Relaxed crystal structures

Hf2SeS (P-6m2), relaxed in r2SCAN:
{"group": "P-6m2", "cell": {"a": 3.452, "c": 7.056}, "sites": [["Hf", "2h", "1/3", "2/3", 0.24], ["S", "1a", 0, 0, 0], ["Se", "1b", 0, 0, 0.5]]}

Nb2SiS (P-6m2), relaxed in r2SCAN:
{"group": "P-6m2", "cell": {"a": 3.301, "c": 6.864}, "sites": [["Nb", "2h", "1/3", "2/3", 0.2456], ["S", "1a", 0, 0, 0], ["Si", "1b", 0, 0, 0.5]]}

Nb2CS (P-6m2), relaxed in r2SCAN:
{"group": "P-6m2", "cell": {"a": 3.148, "c": 6.311}, "sites": [["Nb", "2h", "1/3", "2/3", 0.2765], ["S", "1a", 0, 0, 0], ["C", "1b", 0, 0, 0.5]]}

Nb2CS (P63/mmc), relaxed in r2SCAN:
{"group": "P6_3/mmc", "cell": {"a": 3.183, "c": 12.167}, "sites": [["Nb", "4f", "1/3", "2/3", 0.1059], ["C", "2a", 0, 0, 0], ["S", "2b", 0, 0, 0.25]]}

KNa2S (P-3m1), relaxed in r2SCAN:
{"group": "P-3m1", "cell": {"a": 4.675, "c": 7.008}, "sites": [["Na", "2d", "1/3", "2/3", 0.115], ["S", "1a", 0, 0, 0], ["K", "1b", 0, 0, 0.5]]}

KNa2S (P-3m1), relaxed in r2SCAN:
{"group": "P-3m1", "cell": {"a": 4.66, "c": 14.597}, "sites": [["S", "2d", "1/3", "2/3", 0.1293], ["Na", "2d", "1/3", "2/3", 0.9359], ["Na", "2c", 0, 0, 0.1829], ["K", "2d", "1/3", "2/3", 0.3702]]}

K2LiS (P4/nmm), relaxed in PBEsol:
{"group": "P4/nmm", "origin": 2, "cell": {"a": 4.309, "c": 13.713}, "sites": [["Li", "2a", 0.75, 0.25, 0], ["S", "2c", 0.25, 0.25, 0.0947], ["K", "2c", 0.25, 0.25, 0.8345], ["K", "2c", 0.25, 0.25, 0.3738]]}

Cs2NaS (P4/nmm), relaxed in r2SCAN:
{"group": "P4/nmm", "origin": 2, "cell": {"a": 4.949, "c": 15.184}, "sites": [["Na", "2a", 0.75, 0.25, 0], ["S", "2c", 0.25, 0.25, 0.0953], ["Cs", "2c", 0.25, 0.25, 0.832], ["Cs", "2c", 0.25, 0.25, 0.3614]]}

Hf2CS (R-3m), relaxed in r2SCAN:
{"group": "R-3m", "cell": {"a": 3.406, "c": 17.975}, "sites": [["Hf", "6c", 0, 0, 0.2685], ["C", "3a", 0, 0, 0], ["S", "3b", 0, 0, 0.5]]}

NaLi2S (P-3m1), relaxed in r2SCAN:
{"group": "P-3m1", "cell": {"a": 3.99, "c": 12.599}, "sites": [["S", "2d", "1/3", "2/3", 0.1325], ["Li", "2d", "1/3", "2/3", 0.9355], ["Li", "2c", 0, 0, 0.1893], ["Na", "2d", "1/3", "2/3", 0.3901]]}
